Relaxed surfaces of AuTe3Y4 (Pm-3m)

Miller indices refer to the conventional cell with roughly a = 6.1 Å. A slab's termination, or an adsorbate's site, needn't be the most stable one. Unless it was free, the lattice is the bulk crystal's, which may come from another functional.

A (100) slab (2 Au, 6 Te and 8 Y atoms), relaxed in r2SCAN+rVV10 with the first 8 atoms held:
16
Lattice="6.0891 0 0 0 6.0891 0 0 0 24.4337" pbc="T T F"
Y 0 0 10.695
Te 3.045 0 10.695
Te 0 3.045 10.695
Y 3.045 3.045 10.695
Au 0 0 13.739
Y 3.045 0 13.739
Y 0 3.045 13.739
Te 3.045 3.045 13.739
Te 3.045 3.045 7.342
Au 0 0 7.831
Y 3.045 0 7.756
Y 0 3.045 7.756
Y 0 0 16.432
Y 3.045 3.045 16.615
Te 3.045 0 17.086
Te 0 3.045 17.086

A (310) slab (6 Au, 18 Te and 24 Y atoms), relaxed in r2SCAN+rVV10 with the first 16 atoms held:
48
Lattice="6.0891 0 0 0 19.2555 0 0 0 25.8905" pbc="T T F"
Y 0 8.665 11.501
Te 3.045 8.665 11.501
Y 0 18.293 11.501
Te 3.045 18.293 11.501
Te 0 5.777 12.464
Y 3.045 5.777 12.464
Au 0 15.404 12.464
Y 3.045 15.404 12.464
Y 0 2.888 13.427
Te 3.045 2.888 13.427
Y 0 12.516 13.427
Te 3.045 12.516 13.427
Te 0 0 14.389
Y 3.045 0 14.389
Au 0 9.628 14.389
Y 3.045 9.628 14.389
Te 3.045 0.869 7.442
Te 3.045 10.441 7.454
Y 0 9.969 7.922
Y 0 0.874 8.084
Te 0 17.155 8.236
Y 3.045 7.636 8.731
Y 3.045 17.359 8.764
Au 0 7.447 8.88
Te 3.045 14.373 9.301
Te 3.045 4.726 9.392
Y 0 4.658 9.692
Y 0 14.625 9.894
Te 0 11.605 10.409
Y 3.045 1.898 10.491
Y 3.045 11.553 10.495
Au 0 1.926 10.615
Y 0 16.259 15.206
Te 3.045 6.712 15.307
Te 3.045 16.354 15.348
Y 0 6.87 15.426
Au 0 3.849 16.155
Y 3.045 3.861 16.195
Y 3.045 13.44 16.175
Te 0 13.531 16.614
Y 0 10.448 16.98
Y 0 1.046 17.126
Te 3.045 1.207 17.574
Te 3.045 10.792 17.586
Y 3.045 7.901 17.95
Au 0 17.565 17.873
Y 3.045 17.561 18.018
Te 0 7.708 18.492
